Relaxed surfaces of YPd3 (Pm-3m)

Miller indices refer to the conventional cell with roughly a = 4.1 Å. A slab's termination, or an adsorbate's site, needn't be the most stable one. Unless it was free, the lattice is the bulk crystal's, which may come from another functional.

A (111) slab (12 Pd and 4 Y atoms), relaxed in RPBE:
16
Lattice="5.8968 0 0 2.9484 5.1068 0 0 0 22.5221" pbc="T T F"
Y 0 0 7.689
Pd 2.948 0.016 7.704
Pd 1.488 2.545 7.704
Pd 4.409 2.545 7.704
Y 5.897 3.405 10.036
Pd 1.463 0.845 10.058
Pd 4.434 0.845 10.058
Pd 2.948 3.418 10.058
Y 2.948 1.702 12.486
Pd 5.897 1.689 12.464
Pd 4.411 4.262 12.464
Pd 7.382 4.262 12.464
Y 0 0 14.833
Pd 4.436 2.561 14.818
Pd 7.357 2.561 14.818
Pd 5.897 5.091 14.818

A (111) slab with H added as an adsorbate (1 H, 12 Pd and 4 Y atoms), relaxed in RPBE with the first 8 atoms held:
17
Lattice="5.8968 0 0 2.9484 5.1068 0 0 0 22.5221" pbc="T T F"
Y 0 0 6.439
Pd 2.948 0.016 6.454
Pd 1.488 2.545 6.454
Pd 4.409 2.545 6.454
Pd 1.463 0.845 8.808
Pd 4.434 0.845 8.808
Pd 2.948 3.418 8.808
Y 5.897 3.405 8.786
Y 2.948 1.703 11.223
Pd 5.897 1.694 11.219
Pd 4.415 4.261 11.22
Pd 7.379 4.261 11.22
Pd 4.437 2.56 13.592
Pd 7.357 2.56 13.592
Y 2.948 5.106 13.569
Pd 5.897 5.091 13.594
H 2.948 1.702 14.313

A (111) slab with H added as an adsorbate (1 H, 12 Pd and 4 Y atoms), relaxed in RPBE with the first 8 atoms held:
17
Lattice="5.8968 0 0 2.9484 5.1068 0 0 0 22.5221" pbc="T T F"
Y 0 0 6.439
Pd 2.948 0.016 6.454
Pd 1.488 2.545 6.454
Pd 4.409 2.545 6.454
Pd 1.463 0.845 8.808
Pd 4.434 0.845 8.808
Pd 2.948 3.418 8.808
Y 5.897 3.405 8.786
Y 2.948 1.702 11.182
Pd 5.897 1.682 11.221
Pd 4.405 4.266 11.221
Pd 7.388 4.266 11.221
Y 0 0 13.606
Pd 2.948 0.043 13.62
Pd 1.512 2.532 13.62
Pd 4.385 2.532 13.62
H 5.897 3.405 14.101

A (111) slab with CO added as an adsorbate (1 C, 1 O, 12 Pd and 4 Y atoms), relaxed in RPBE with the first 8 atoms held:
18
Lattice="5.8968 0 0 2.9484 5.1068 0 0 0 22.5221" pbc="T T F"
Y 0 0 6.439
Pd 2.948 0.016 6.454
Pd 1.488 2.545 6.454
Pd 4.409 2.545 6.454
Pd 1.463 0.845 8.808
Pd 4.434 0.845 8.808
Pd 2.948 3.418 8.808
Y 5.897 3.405 8.786
Y 2.948 1.697 11.185
Pd 5.896 1.681 11.236
Pd 4.407 4.259 11.237
Pd 7.385 4.259 11.236
Pd 2.948 0.007 13.617
Pd 1.491 2.537 13.617
Pd 4.405 2.537 13.619
Y 2.948 5.101 13.551
C 2.947 1.691 14.918
O 2.947 1.692 16.113

A (111) slab with CO added as an adsorbate (1 C, 1 O, 12 Pd and 4 Y atoms), relaxed in RPBE with the first 8 atoms held:
18
Lattice="5.8968 0 0 2.9484 5.1068 0 0 0 22.5221" pbc="T T F"
Y 0 0 6.439
Pd 2.948 0.016 6.454
Pd 1.488 2.545 6.454
Pd 4.409 2.545 6.454
Pd 1.463 0.845 8.808
Pd 4.434 0.845 8.808
Pd 2.948 3.418 8.808
Y 5.897 3.405 8.786
Y 2.967 1.692 11.2
Pd 5.933 1.691 11.246
Pd 7.4 4.232 11.246
Pd 4.405 4.267 11.203
Pd 2.908 0.022 13.527
Pd 4.385 2.58 13.527
Y 5.865 0.019 13.573
Pd 7.253 2.624 13.688
C 1.783 2.37 15.527
O 2.034 2.225 16.652
